Relaxed structures: P6/mmm CoSn(0001) on Fm-3m Cu(100)

4 cells of CoSn(0001) on 15 of Cu(100), with [2-1-10] along [03-5]; the film is strained by +2.4% and −1.5% in the plane and −0.1% along its normal. The learned potential PET-MAD placed the film on the substrate, for up to three pairs of terminations. DFT then relaxed up to 6 Å on each side of the interface, with the rest of the substrate held and the rest of the film rigid, and the same atoms of each slab alone.

The interface (36 Co, 105 Cu and 36 Sn atoms), relaxed in r2SCAN+rVV10:
177
Lattice="2.5239 10.0957 0 -10.0957 -2.5239 0 0 0 38.4" pbc="T T F"
Cu -7.572 -0.001 7.679
Cu -5.048 -0.001 7.679
Cu -2.524 -0.001 7.679
Cu -7.572 2.523 7.679
Cu -5.048 2.523 7.679
Cu -2.524 2.523 7.679
Cu 0 2.523 7.679
Cu -7.572 5.047 7.679
Cu -5.048 5.047 7.679
Cu -2.524 5.047 7.679
Cu 0 5.047 7.679
Cu -5.048 7.57 7.679
Cu -2.524 7.57 7.679
Cu 0 7.571 7.679
Cu 2.524 10.094 7.679
Cu -8.834 -1.263 9.397
Cu -6.311 -1.263 9.397
Cu -8.834 1.261 9.397
Cu -6.31 1.261 9.397
Cu -3.787 1.261 9.397
Cu -1.263 1.261 9.397
Cu -6.311 3.784 9.397
Cu -3.787 3.784 9.397
Cu -1.263 3.784 9.397
Cu -6.311 6.308 9.397
Cu -3.787 6.308 9.397
Cu -1.263 6.308 9.397
Cu 1.261 6.308 9.397
Cu -1.263 8.832 9.397
Cu 1.261 8.832 9.397
Cu -7.571 0.001 11.174
Cu -5.047 0.001 11.174
Cu -2.523 0.001 11.174
Cu 0.001 0.001 11.174
Cu -7.571 2.525 11.174
Cu -5.047 2.525 11.174
Cu -2.523 2.525 11.174
Cu 0.001 2.525 11.174
Cu -7.571 5.049 11.174
Cu -5.047 5.049 11.174
Cu -2.523 5.049 11.174
Cu 0.001 5.049 11.174
Cu -5.047 7.573 11.174
Cu -2.523 7.573 11.174
Cu 0.001 7.573 11.174
Cu -8.834 -1.262 12.928
Cu -6.31 -1.262 12.928
Cu -8.834 1.262 12.928
Cu -6.31 1.262 12.928
Cu -3.786 1.262 12.928
Cu -1.262 1.262 12.928
Cu -6.31 3.786 12.928
Cu -3.786 3.786 12.928
Cu -1.262 3.786 12.928
Cu -6.31 6.31 12.928
Cu -3.786 6.31 12.928
Cu -1.262 6.31 12.928
Cu 1.262 6.31 12.928
Cu -1.262 8.834 12.928
Cu 1.262 8.834 12.928
Cu -7.602 -0.031 14.723
Cu -5.069 -0.018 14.719
Cu -2.547 0.011 14.705
Cu -7.59 2.503 14.719
Cu -5.059 2.513 14.685
Cu -2.528 2.539 14.695
Cu -0.009 2.525 14.726
Cu -7.561 5.024 14.705
Cu -5.033 5.044 14.695
Cu -2.5 5.072 14.709
Cu 0.019 5.051 14.732
Cu -5.047 7.562 14.726
Cu -2.521 7.59 14.732
Cu 0.001 7.573 14.699
Cu 2.521 10.093 14.716
Cu -6.365 1.207 16.45
Cu -3.773 3.799 16.446
Cu 1.239 8.811 16.415
Cu -8.883 -1.311 16.533
Cu -3.844 1.301 16.47
Cu -1.325 1.29 16.482
Cu -6.271 3.728 16.47
Cu -1.268 3.825 16.499
Cu -6.282 6.246 16.481
Cu -3.747 6.304 16.498
Cu 1.322 6.31 16.549
Cu -1.192 6.38 16.49
Cu -1.261 8.895 16.549
Cu -6.354 -1.304 16.562
Cu -8.877 1.217 16.562
Cu 2.387 9.956 18.115
Cu -5.234 0.081 18.272
Cu -2.665 0.233 18.327
Cu -7.492 2.337 18.272
Cu -5.085 2.488 18.278
Cu -0.192 2.527 18.342
Cu -2.615 2.648 18.268
Cu -7.339 4.905 18.328
Cu -4.925 4.958 18.269
Cu -2.441 5.132 18.276
Cu -0.018 5.183 18.273
Cu -5.043 7.381 18.342
Cu -2.388 7.555 18.273
Cu -7.767 -0.195 18.384
Cu 0.255 7.827 18.377
Co -6.742 0.832 20.279
Co -4.18 1.329 20.264
Co -1.68 1.816 20.333
Co -6.244 3.393 20.264
Co -1.206 4.332 20.279
Co -5.759 5.895 20.332
Co -3.242 6.368 20.278
Co -0.679 6.895 20.322
Sn -3.722 3.851 20.36
Co -7.383 -1.657 20.451
Sn -4.894 -1.188 20.476
Co -9.231 0.192 20.45
Sn -8.761 2.682 20.476
Co 1.849 7.719 20.46
Co 0.144 9.423 20.46
Sn -9.918 -2.343 20.56
Sn -5.705 1.869 22.338
Sn -2.846 0.872 22.414
Sn -0.72 2.999 22.41
Sn -6.702 4.728 22.413
Sn -1.726 5.848 22.354
Sn -4.575 6.854 22.409
Sn -7.824 -0.25 22.456
Sn 0.408 7.982 22.471
Sn -10.024 -2.45 24.478
Co -7.485 -1.8 24.501
Sn -4.978 -1.189 24.478
Co -2.472 -0.574 24.507
Co -9.374 0.089 24.501
Co -6.827 0.746 24.497
Co -4.33 1.352 24.469
Co -1.792 1.94 24.487
Sn -8.763 2.596 24.478
Co -6.222 3.244 24.469
Sn -3.716 3.858 24.48
Co -1.21 4.472 24.476
Co -8.148 5.102 24.507
Co -5.634 5.782 24.487
Co -3.102 6.365 24.475
Co -0.601 6.973 24.495
Sn -7.934 -0.36 26.573
Sn -2.886 0.902 26.573
Sn -5.804 1.77 26.574
Sn -0.757 3.032 26.574
Sn -6.672 4.688 26.573
Sn -1.624 5.95 26.573
Sn -4.543 6.818 26.574
Sn 0.505 8.08 26.574
Co -7.508 -1.818 28.649
Co -2.46 -0.556 28.649
Co -9.393 0.075 28.647
Co -4.345 1.338 28.647
Co -6.246 3.23 28.649
Co -1.198 4.492 28.649
Co -8.131 5.123 28.647
Co -3.083 6.385 28.647
Sn -10.029 -2.451 28.687
Sn -4.981 -1.189 28.687
Co -6.871 0.705 28.655
Co -1.823 1.967 28.655
Sn -8.767 2.597 28.687
Sn -3.719 3.859 28.687
Co -5.609 5.753 28.655
Co -0.561 7.015 28.655
Sn -7.938 -0.363 30.785
Sn -2.89 0.899 30.785
Sn -5.802 1.774 30.781
Sn -0.755 3.036 30.781
Sn -6.676 4.685 30.785
Sn -1.628 5.947 30.785
Sn -4.54 6.822 30.781
Sn 0.507 8.083 30.781

The strained slab of P6/mmm CoSn(0001) alone (36 Co and 36 Sn atoms), relaxed in r2SCAN+rVV10:
72
Lattice="2.5239 10.0957 0 -10.0957 -2.5239 0 0 0 24" pbc="T T F"
Sn -10.043 -2.446 6.606
Sn -4.995 -1.184 6.605
Sn -8.782 2.602 6.605
Sn -3.733 3.864 6.605
Co -6.888 0.705 6.928
Co -1.84 1.966 6.927
Co -5.626 5.752 6.927
Co -0.579 7.013 6.928
Co -7.514 -1.832 6.951
Co -2.467 -0.57 6.951
Co -9.397 0.073 6.951
Co -4.351 1.336 6.951
Co -6.252 3.215 6.951
Co -1.205 4.478 6.951
Co -8.137 5.122 6.951
Co -3.087 6.383 6.951
Sn -7.946 -0.372 8.952
Sn -2.898 0.89 8.952
Sn -5.811 1.763 8.952
Sn -0.763 3.025 8.951
Sn -6.684 4.676 8.952
Sn -1.636 5.938 8.953
Sn -4.549 6.811 8.951
Sn 0.498 8.073 8.952
Sn -10.033 -2.459 11.015
Co -7.509 -1.828 11.038
Sn -4.985 -1.197 11.015
Co -2.461 -0.566 11.038
Co -9.403 0.065 11.038
Co -6.878 0.696 11.033
Co -4.355 1.326 11.038
Co -1.831 1.958 11.032
Sn -8.771 2.589 11.015
Co -6.247 3.22 11.038
Sn -3.723 3.85 11.015
Co -1.199 4.481 11.038
Co -8.141 5.112 11.038
Co -5.616 5.744 11.033
Co -3.093 6.375 11.038
Co -0.569 7.006 11.033
Sn -7.942 -0.369 13.119
Sn -2.895 0.893 13.119
Sn -5.813 1.761 13.12
Sn -0.765 3.023 13.12
Sn -6.681 4.679 13.119
Sn -1.633 5.941 13.119
Sn -4.551 6.809 13.12
Sn 0.497 8.071 13.12
Sn -10.037 -2.459 15.232
Co -7.516 -1.827 15.195
Sn -4.989 -1.197 15.232
Co -2.469 -0.565 15.195
Co -9.402 0.067 15.193
Co -6.88 0.696 15.201
Co -4.354 1.329 15.193
Co -1.832 1.958 15.201
Sn -8.775 2.589 15.232
Co -6.254 3.221 15.195
Sn -3.728 3.85 15.232
Co -1.207 4.483 15.195
Co -8.14 5.115 15.193
Co -5.618 5.744 15.201
Co -3.092 6.377 15.193
Co -0.57 7.006 15.201
Sn -7.947 -0.372 17.33
Sn -2.899 0.89 17.33
Sn -5.811 1.765 17.326
Sn -0.763 3.027 17.326
Sn -6.685 4.676 17.33
Sn -1.637 5.938 17.33
Sn -4.549 6.813 17.326
Sn 0.499 8.075 17.326

The interface (36 Co, 105 Cu and 36 Sn atoms), relaxed in r2SCAN+rVV10:
177
Lattice="2.5239 10.0957 0 -10.0957 -2.5239 0 0 0 38.4" pbc="T T F"
Cu -7.572 -0.001 7.542
Cu -5.048 -0.001 7.542
Cu -2.524 -0.001 7.542
Cu -7.572 2.523 7.542
Cu -5.048 2.523 7.542
Cu -2.524 2.523 7.542
Cu 0 2.523 7.542
Cu -7.572 5.047 7.542
Cu -5.048 5.047 7.542
Cu -2.524 5.047 7.542
Cu 0 5.047 7.542
Cu -5.048 7.57 7.542
Cu -2.524 7.57 7.542
Cu 0 7.571 7.542
Cu 2.524 10.094 7.542
Cu -8.834 -1.263 9.26
Cu -6.311 -1.263 9.26
Cu -8.834 1.261 9.26
Cu -6.31 1.261 9.26
Cu -3.787 1.261 9.26
Cu -1.263 1.261 9.26
Cu -6.311 3.784 9.26
Cu -3.787 3.784 9.26
Cu -1.263 3.784 9.26
Cu -6.311 6.308 9.26
Cu -3.787 6.308 9.26
Cu -1.263 6.308 9.26
Cu 1.261 6.308 9.26
Cu -1.263 8.832 9.26
Cu 1.261 8.832 9.26
Cu -7.571 0.001 11.038
Cu -5.047 0.001 11.038
Cu -2.523 0.001 11.038
Cu 0.001 0.001 11.038
Cu -7.571 2.525 11.038
Cu -5.047 2.525 11.038
Cu -2.523 2.525 11.038
Cu 0.001 2.525 11.038
Cu -7.571 5.049 11.038
Cu -5.047 5.049 11.038
Cu -2.523 5.049 11.038
Cu 0.001 5.049 11.038
Cu -5.047 7.573 11.038
Cu -2.523 7.573 11.038
Cu 0.001 7.573 11.038
Cu -8.834 -1.262 12.792
Cu -6.31 -1.262 12.792
Cu -8.834 1.262 12.792
Cu -6.31 1.262 12.792
Cu -3.786 1.262 12.792
Cu -1.262 1.262 12.792
Cu -6.31 3.786 12.792
Cu -3.786 3.786 12.792
Cu -1.262 3.786 12.792
Cu -6.31 6.31 12.792
Cu -3.786 6.31 12.792
Cu -1.262 6.31 12.792
Cu 1.262 6.31 12.792
Cu -1.262 8.834 12.792
Cu 1.262 8.834 12.792
Cu -7.571 0 14.552
Cu -5.044 0.015 14.575
Cu -2.539 -0.011 14.575
Cu -7.557 2.526 14.575
Cu -5.022 2.549 14.581
Cu -2.508 2.535 14.575
Cu -0.003 2.509 14.576
Cu -7.582 5.032 14.575
Cu 0.01 5.037 14.583
Cu -5.037 5.063 14.575
Cu -2.502 5.069 14.588
Cu -5.062 7.569 14.575
Cu -2.534 7.582 14.583
Cu -0.021 7.55 14.588
Cu 2.499 10.07 14.581
Cu -8.866 -1.296 16.318
Cu -6.276 1.294 16.318
Cu -6.346 -1.225 16.359
Cu -8.796 1.224 16.36
Cu -1.297 1.224 16.377
Cu -3.749 1.299 16.376
Cu -6.272 3.821 16.376
Cu -1.202 3.769 16.381
Cu -3.715 3.857 16.35
Cu 1.28 6.25 16.381
Cu -6.346 6.273 16.376
Cu -1.261 6.31 16.408
Cu -3.803 6.37 16.381
Cu 1.192 8.762 16.35
Cu -1.321 8.852 16.381
Cu -7.571 -0.001 18.118
Cu -5.118 0.183 18.147
Cu 0.072 2.34 18.145
Cu -7.387 2.451 18.145
Cu -4.885 2.686 18.104
Cu -5.23 7.642 18.146
Cu 2.363 9.932 18.104
Cu -2.627 -0.028 18.198
Cu -2.418 2.552 18.198
Cu -7.599 4.942 18.199
Cu 0.101 4.947 18.194
Cu -2.445 5.128 18.168
Cu -5.019 5.152 18.198
Cu -0.079 7.494 18.168
Cu -2.623 7.672 18.193
Sn -4.477 -0.944 20.348
Sn -8.508 3.086 20.349
Sn -0.561 3.461 20.35
Sn -3.54 4.025 20.307
Sn -4.102 7.003 20.349
Sn 1.025 8.589 20.307
Sn -9.439 -1.875 20.351
Sn -5.695 1.868 20.351
Sn -7.566 -0.004 22.42
Co -5.07 0.559 22.427
Sn -2.519 1.258 22.388
Co 0.033 1.957 22.427
Co -7.004 2.493 22.427
Co -4.488 3.075 22.41
Co -1.962 3.748 22.418
Co 0.549 4.501 22.423
Sn -6.304 5.044 22.388
Co -3.815 5.602 22.418
Sn -1.257 6.306 22.413
Co 1.302 7.011 22.418
Co -5.606 7.596 22.427
Co -3.063 8.113 22.423
Co -0.552 8.864 22.418
Co 1.975 9.538 22.41
Sn -9.621 -2.058 24.496
Sn -4.584 -0.855 24.494
Sn -5.513 2.05 24.495
Sn -8.418 2.978 24.494
Sn -0.453 3.372 24.493
Sn -3.388 4.176 24.492
Sn -4.191 7.11 24.493
Sn 0.874 8.437 24.491
Sn -7.569 -0.004 26.581
Co -5.045 0.628 26.582
Sn -2.521 1.258 26.581
Co 0.003 1.89 26.582
Co -6.934 2.52 26.581
Co -4.413 3.151 26.581
Co -1.886 3.782 26.581
Co 0.635 4.413 26.581
Sn -6.307 5.044 26.581
Co -3.783 5.676 26.582
Sn -1.259 6.306 26.581
Co 1.264 6.937 26.582
Co -5.672 7.567 26.581
Co -3.151 8.199 26.581
Co -0.624 8.829 26.581
Co 1.897 9.461 26.581
Sn -9.653 -2.089 28.665
Sn -4.605 -0.828 28.665
Sn -5.478 2.084 28.664
Sn -8.391 2.958 28.665
Sn -0.43 3.346 28.664
Sn -3.343 4.22 28.665
Sn -4.216 7.132 28.664
Sn 0.832 8.394 28.664
Co -5.046 0.627 30.667
Co 0.002 1.889 30.667
Co -6.934 2.522 30.667
Co -4.416 3.15 30.682
Co -1.886 3.784 30.667
Co 0.631 4.412 30.682
Co -3.784 5.675 30.667
Co 1.264 6.936 30.667
Co -5.672 7.569 30.667
Co -3.154 8.198 30.682
Co -0.624 8.832 30.667
Co 1.893 9.46 30.682
Sn -7.567 -0.003 30.953
Sn -2.519 1.259 30.953
Sn -6.305 5.045 30.953
Sn -1.257 6.307 30.953

The strained slab of P6/mmm CoSn(0001) alone (36 Co and 36 Sn atoms), relaxed in r2SCAN+rVV10:
72
Lattice="2.5239 10.0957 0 -10.0957 -2.5239 0 0 0 24" pbc="T T F"
Sn -9.655 -2.095 6.67
Sn -4.606 -0.833 6.67
Sn -5.475 2.084 6.669
Sn -8.392 2.953 6.67
Sn -0.427 3.347 6.669
Sn -3.345 4.215 6.67
Sn -4.213 7.132 6.669
Sn 0.835 8.394 6.669
Sn -7.564 -0.005 8.75
Co -5.04 0.626 8.802
Sn -2.517 1.257 8.751
Co 0.007 1.888 8.802
Co -6.934 2.518 8.802
Co -4.41 3.149 8.8
Co -1.886 3.781 8.802
Co 0.638 4.411 8.8
Sn -6.303 5.042 8.75
Co -3.779 5.674 8.802
Sn -1.255 6.304 8.751
Co 1.27 6.936 8.802
Co -5.672 7.566 8.802
Co -3.149 8.197 8.799
Co -0.624 8.828 8.802
Co 1.899 9.459 8.8
Sn -9.654 -2.094 10.871
Sn -4.606 -0.832 10.871
Sn -5.476 2.083 10.87
Sn -8.391 2.953 10.871
Sn -0.428 3.345 10.87
Sn -3.344 4.215 10.871
Sn -4.214 7.131 10.87
Sn 0.834 8.393 10.87
Sn -7.567 -0.006 12.958
Co -5.044 0.625 12.958
Sn -2.519 1.256 12.958
Co 0.004 1.887 12.958
Co -6.933 2.517 12.958
Co -4.411 3.149 12.958
Co -1.885 3.779 12.958
Co 0.637 4.411 12.958
Sn -6.305 5.042 12.958
Co -3.782 5.673 12.958
Sn -1.257 6.304 12.958
Co 1.266 6.935 12.958
Co -5.671 7.565 12.958
Co -3.149 8.197 12.958
Co -0.623 8.827 12.958
Co 1.899 9.459 12.958
Sn -9.652 -2.092 15.042
Sn -4.604 -0.83 15.042
Sn -5.477 2.082 15.041
Sn -8.39 2.956 15.042
Sn -0.429 3.343 15.041
Sn -3.342 4.218 15.042
Sn -4.215 7.129 15.041
Sn 0.833 8.391 15.041
Co -5.044 0.624 17.044
Co 0.004 1.886 17.044
Co -6.932 2.519 17.044
Co -1.884 3.781 17.044
Co -3.782 5.672 17.044
Co 1.265 6.934 17.044
Co -5.67 7.567 17.044
Co -0.622 8.829 17.044
Co -4.415 3.148 17.059
Co 0.633 4.41 17.059
Co -3.153 8.196 17.059
Co 1.895 9.458 17.059
Sn -7.565 -0.005 17.33
Sn -2.517 1.257 17.33
Sn -6.303 5.043 17.33
Sn -1.255 6.304 17.33
